Relaxed structures: Fm-3m GeTe(100) on Fd-3m Ge(110)

4 cells of GeTe(100) on 3 of Ge(110), with [001] along [001]; the film is strained by +0.9% and −4.8% in the plane and +0.1% along its normal. The learned potential PET-MAD placed the film on the substrate, for up to three pairs of terminations. DFT then relaxed up to 6 Å on each side of the interface, with the rest of the substrate held and the rest of the film rigid, and the same atoms of each slab alone.

The interface (98 Ge, 6 H and 32 Te atoms), relaxed in r2SCAN+rVV10:
136
Lattice="0 5.658 0 -12.0024 0 0 0 0 60.48" pbc="T T F"
H -11.991 1.942 7.683
H -7.991 1.942 7.683
H -3.99 1.942 7.683
H -10.001 5.136 7.679
H -6 5.136 7.679
H -1.999 5.136 7.679
Ge -11.999 2.852 8.925
Ge -7.998 2.852 8.925
Ge -3.997 2.852 8.925
Ge -9.998 4.229 8.925
Ge -5.997 4.229 8.925
Ge -1.997 4.229 8.925
Ge -9.998 0.001 10.896
Ge -5.998 0.001 10.896
Ge -1.997 0.001 10.896
Ge -11.998 1.418 10.896
Ge -7.998 1.418 10.896
Ge -3.997 1.418 10.896
Ge -12.001 2.829 12.899
Ge -8 2.829 12.899
Ge -3.999 2.829 12.899
Ge -9.999 4.246 12.898
Ge -5.999 4.246 12.898
Ge -1.998 4.246 12.898
Ge -10.002 0 14.899
Ge -6.001 0 14.899
Ge -2 0 14.899
Ge -8.002 1.415 14.899
Ge -4.001 1.415 14.899
Ge 0 1.415 14.899
Ge -8.002 2.829 16.9
Ge -4.001 2.829 16.9
Ge 0 2.829 16.9
Ge -10.002 4.244 16.9
Ge -6.001 4.244 16.9
Ge -2 4.244 16.9
Ge -10.002 0 18.9
Ge -6.001 0 18.9
Ge -2 0 18.9
Ge -8.002 1.415 18.9
Ge -4.001 1.415 18.9
Ge 0 1.415 18.9
Ge -8.002 2.829 20.9
Ge -4.001 2.829 20.9
Ge 0 2.829 20.9
Ge -10.002 4.244 20.9
Ge -6.001 4.244 20.9
Ge -2 4.244 20.9
Ge -10.002 0 22.901
Ge -6.001 0 22.901
Ge -2 0 22.901
Ge -8.002 1.415 22.901
Ge -4.001 1.415 22.901
Ge 0 1.415 22.901
Ge -7.978 2.825 24.894
Ge -4.015 2.817 24.92
Ge -0.006 2.851 24.89
Ge -9.994 4.221 24.891
Ge -2.022 4.247 24.895
Ge -5.983 4.255 24.921
Ge -2.025 0.062 26.841
Ge -7.973 1.348 26.836
Ge -10.005 0.015 26.862
Ge -11.996 1.398 26.86
Ge -4.02 1.46 26.969
Ge -5.974 5.612 26.971
Ge -7.997 2.685 28.833
Ge -0.067 2.913 28.772
Ge -9.931 4.156 28.773
Ge -1.997 4.389 28.844
Ge -3.943 2.874 28.994
Ge -6.049 4.193 28.994
Ge -8.903 2.072 31.101
Ge -1.084 4.987 31.121
Te -0.562 2.046 31.289
Te -9.423 5.009 31.298
Ge -3.452 2.158 31.402
Ge -6.545 4.906 31.402
Te -3.621 4.948 32.047
Te -6.382 2.126 32.062
Ge -6.632 2.128 34.835
Ge -3.599 4.967 34.832
Te -9.385 2.127 34.857
Te -0.358 4.957 34.876
Te -3.356 2.128 34.993
Ge -9.613 4.954 35.037
Te -6.367 4.965 34.996
Ge -0.598 2.135 35.062
Ge -9.367 2.132 37.879
Te -6.367 2.132 37.879
Ge -3.366 2.132 37.879
Te -0.365 2.132 37.879
Te -9.367 4.961 37.879
Ge -6.367 4.961 37.879
Te -3.366 4.961 37.879
Ge -0.365 4.961 37.879
Te -9.367 2.132 40.854
Ge -6.367 2.132 40.854
Te -3.366 2.132 40.854
Ge -0.365 2.132 40.854
Ge -9.367 4.961 40.854
Te -6.367 4.961 40.854
Ge -3.366 4.961 40.854
Te -0.365 4.961 40.854
Ge -9.367 2.132 43.829
Te -6.367 2.132 43.829
Ge -3.366 2.132 43.829
Te -0.365 2.132 43.829
Te -9.367 4.961 43.829
Ge -6.367 4.961 43.829
Te -3.366 4.961 43.829
Ge -0.365 4.961 43.829
Te -9.367 2.132 46.804
Ge -6.367 2.132 46.804
Te -3.366 2.132 46.804
Ge -0.365 2.132 46.804
Ge -9.367 4.961 46.804
Te -6.367 4.961 46.804
Ge -3.366 4.961 46.804
Te -0.365 4.961 46.804
Te -6.275 2.147 49.796
Te -0.273 2.147 49.796
Te -9.275 4.976 49.796
Te -3.274 4.976 49.796
Ge -9.461 2.14 49.906
Ge -3.459 2.14 49.906
Ge -6.46 4.969 49.906
Ge -0.459 4.969 49.906
Ge -6.528 2.138 52.568
Ge -0.527 2.138 52.568
Ge -9.529 4.966 52.568
Ge -3.528 4.966 52.568
Te -9.238 2.147 52.796
Te -3.237 2.147 52.796
Te -6.238 4.976 52.796
Te -0.236 4.976 52.796

The strained slab of Fm-3m GeTe(100) alone (32 Ge and 32 Te atoms), relaxed in r2SCAN+rVV10:
64
Lattice="0 5.658 0 -12.0024 0 0 0 0 34.56" pbc="T T F"
Te -6.284 2.142 6.839
Te -0.282 2.14 6.84
Te -9.284 4.967 6.839
Te -3.282 4.97 6.839
Ge -9.545 2.138 7.061
Ge -3.545 2.142 7.061
Ge -6.545 4.97 7.062
Ge -0.544 4.966 7.061
Ge -6.491 2.139 9.702
Ge -0.49 2.136 9.701
Ge -9.492 4.965 9.701
Ge -3.49 4.969 9.701
Te -9.303 2.136 9.822
Te -3.303 2.139 9.821
Te -6.303 4.968 9.822
Te -0.301 4.965 9.822
Ge -9.377 2.136 12.818
Te -6.376 2.136 12.818
Ge -3.376 2.136 12.818
Te -0.375 2.136 12.818
Te -9.377 4.965 12.818
Ge -6.376 4.965 12.818
Te -3.376 4.965 12.818
Ge -0.375 4.965 12.818
Te -9.377 2.136 15.793
Ge -6.376 2.136 15.793
Te -3.376 2.136 15.793
Ge -0.375 2.136 15.793
Ge -9.377 4.965 15.793
Te -6.376 4.965 15.793
Ge -3.376 4.965 15.793
Te -0.375 4.965 15.793
Ge -9.377 2.136 18.768
Te -6.376 2.136 18.768
Ge -3.376 2.136 18.768
Te -0.375 2.136 18.768
Te -9.377 4.965 18.768
Ge -6.376 4.965 18.768
Te -3.376 4.965 18.768
Ge -0.375 4.965 18.768
Te -9.377 2.136 21.743
Ge -6.376 2.136 21.743
Te -3.376 2.136 21.743
Ge -0.375 2.136 21.743
Ge -9.377 4.965 21.743
Te -6.376 4.965 21.743
Ge -3.376 4.965 21.743
Te -0.375 4.965 21.743
Te -6.285 2.15 24.735
Te -0.283 2.15 24.735
Te -9.285 4.979 24.735
Te -3.284 4.979 24.735
Ge -9.47 2.143 24.845
Ge -3.469 2.143 24.845
Ge -6.47 4.972 24.845
Ge -0.469 4.972 24.845
Ge -6.538 2.141 27.507
Ge -0.537 2.141 27.507
Ge -9.539 4.97 27.507
Ge -3.538 4.97 27.507
Te -9.248 2.15 27.735
Te -3.247 2.15 27.735
Te -6.248 4.979 27.735
Te -0.246 4.979 27.735
